Relaxed surfaces of PtAsSb (P213)

Miller indices refer to the conventional cell with roughly a = 6.2 Å. A slab's termination, or an adsorbate's site, needn't be the most stable one. Unless it was free, the lattice is the bulk crystal's, which may come from another functional.

A (100) slab (8 As, 8 Pt and 8 Sb atoms), relaxed in r2SCAN+rVV10:
24
Lattice="6.2376 0 0 0 6.2376 0 0 0 25.1467" pbc="T T F"
Sb 2.248 1.026 7.149
As 0.837 4.155 7.352
Pt 6.192 0.076 8.029
Pt 2.985 3.308 8.233
As 3.847 5.626 8.531
Sb 5.446 2.489 8.581
As 2.328 2.152 10.289
Sb 0.774 5.282 10.268
Pt 3.183 6.142 10.945
Pt 0.029 2.888 11.092
As 5.483 0.579 11.738
Sb 3.849 3.7 11.743
Sb 2.389 0.581 13.404
As 0.755 3.698 13.408
Pt 6.209 6.007 14.055
Pt 3.055 3.023 14.202
Sb 5.463 2.164 14.878
As 3.909 5.271 14.858
As 2.39 2.507 16.616
Sb 0.792 5.608 16.565
Pt 3.253 0.189 16.913
Pt 0.046 3.195 17.118
As 5.401 1.036 17.795
Sb 3.989 4.145 17.998

A (110) slab (12 As, 12 Pt and 12 Sb atoms), relaxed in r2SCAN+rVV10:
36
Lattice="6.2376 0 0 0 8.8213 0 0 0 27.4425" pbc="T T F"
As 2.274 8.049 7.151
As 3.957 3.419 8.14
Sb 2.278 5.563 8.247
Pt 6.15 4.42 8.329
Pt 0.203 8.534 8.405
Sb 0.834 2.141 9.139
Sb 3.889 8.766 9.165
Pt 3.183 2.31 10.331
Sb 5.399 5.571 10.44
Pt 3.023 6.621 10.568
As 0.744 7.627 10.551
As 5.53 2.196 11.352
As 2.351 4.381 11.542
Pt 6.163 0.024 12.553
Sb 2.366 1.086 12.577
Pt 0.059 4.303 12.588
As 3.854 7.776 12.658
Sb 3.867 4.405 13.665
Sb 0.748 6.622 13.778
As 0.735 3.251 14.784
Sb 5.485 1.12 14.865
Pt 3.044 2.181 14.889
Pt 3.178 6.723 14.854
As 5.47 6.646 15.9
As 2.411 0.009 16.09
As 3.863 3.4 16.892
Pt 6.142 4.406 16.875
Sb 2.28 5.456 17.003
Pt 0.065 8.717 17.112
Sb 3.953 0.064 18.303
Sb 0.77 2.261 18.277
Pt 3.322 2.492 19.038
Pt 3.031 6.606 19.114
Sb 5.397 5.464 19.195
As 0.838 7.608 19.303
As 5.393 2.978 20.291

A (201) slab (16 As, 16 Pt and 16 Sb atoms), relaxed in r2SCAN+rVV10:
48
Lattice="6.2376 0 0 0 13.9477 0 0 0 24.8066" pbc="T T F"
As 5.268 12.843 7.218
As 0.922 9.268 7.485
Sb 0.804 3.629 7.79
Sb 5.471 7.239 7.799
Pt 6.13 1.098 7.86
Pt 3.109 8.356 7.98
Sb 3.591 1.592 8.294
Sb 2.592 12.403 8.349
Pt 0.027 11.185 8.773
Pt 3.142 4.129 8.994
As 3.946 10.244 9.187
As 2.305 6.449 9.273
As 5.507 4.413 9.841
As 0.75 1.006 10.107
Pt 0.055 6.813 10.313
Pt 3.066 0.032 10.438
Sb 0.789 9.379 10.634
Sb 5.491 12.906 10.681
Sb 3.862 7.297 11.215
Sb 2.371 3.765 11.428
Pt 3.205 9.861 11.627
Pt 6.191 2.747 11.661
As 3.899 1.777 12.056
As 2.382 12.207 12.122
As 5.501 10.11 12.685
As 0.78 6.591 12.75
Pt 3.073 5.622 13.146
Pt 0.086 12.455 13.18
Sb 5.489 4.604 13.378
Sb 0.743 1.071 13.591
Sb 2.372 9.41 14.126
Sb 3.908 12.937 14.172
Pt 6.185 8.337 14.369
Pt 3.174 1.556 14.494
As 3.869 7.363 14.699
As 2.388 3.955 14.965
As 5.424 1.919 15.534
As 0.827 12.072 15.619
Pt 0.023 4.24 15.813
Pt 3.146 11.132 16.034
Sb 0.472 6.777 16.513
Sb 5.711 9.913 16.458
Pt 6.228 0.012 16.827
Pt 3.011 7.27 16.946
Sb 2.352 1.129 17.008
Sb 3.923 4.739 17.017
As 4.041 13.048 17.321
As 2.149 9.474 17.588

A (210) slab (16 As, 16 Pt and 16 Sb atoms), relaxed in r2SCAN+rVV10 with the first 16 atoms held:
48
Lattice="6.2376 0 0 0 13.9477 0 0 0 25.3942" pbc="T T F"
As 2.364 7.312 10.649
Sb 0.749 0.335 10.657
Pt 0.056 6.899 11.637
Pt 3.174 0.075 11.687
Sb 5.488 3.179 12.722
Sb 3.868 6.639 12.667
As 3.874 10.145 12.719
As 5.482 13.61 12.675
Pt 6.182 11.183 12.982
Pt 3.063 4.159 13.132
As 2.364 1.732 13.438
As 0.755 5.197 13.395
Sb 0.749 8.704 13.446
Sb 2.37 12.163 13.392
Pt 0.056 1.32 14.427
Pt 3.174 8.443 14.476
Sb 5.382 0.369 7.204
As 4.079 7.346 7.35
Pt 0.087 8.204 7.617
Sb 0.969 5.752 7.737
Pt 2.965 1.209 7.831
As 0.813 2.422 7.843
Sb 2.379 9.46 7.755
As 2.21 12.814 7.785
Pt 0.048 12.537 8.922
Pt 3.261 5.755 9.013
As 5.589 5.221 9.783
Sb 3.82 12.213 9.788
As 3.925 1.789 9.958
Sb 5.452 8.77 9.957
Pt 6.216 2.813 10.211
Pt 3.026 9.749 10.357
Sb 2.398 3.815 10.575
As 0.751 10.784 10.582
As 5.416 7.878 15.37
Sb 3.903 1.017 15.502
As 3.861 4.813 15.457
Sb 5.539 11.626 15.56
Pt 6.186 5.544 15.766
Pt 3.077 12.494 15.837
As 0.898 13.583 16.219
As 2.393 10.13 16.348
Sb 0.842 3.01 16.358
Sb 2.332 6.776 16.386
Pt 0.038 9.483 16.91
Pt 3.369 3.106 17.006
As 5.359 4.22 17.884
Sb 3.968 8.805 18.042
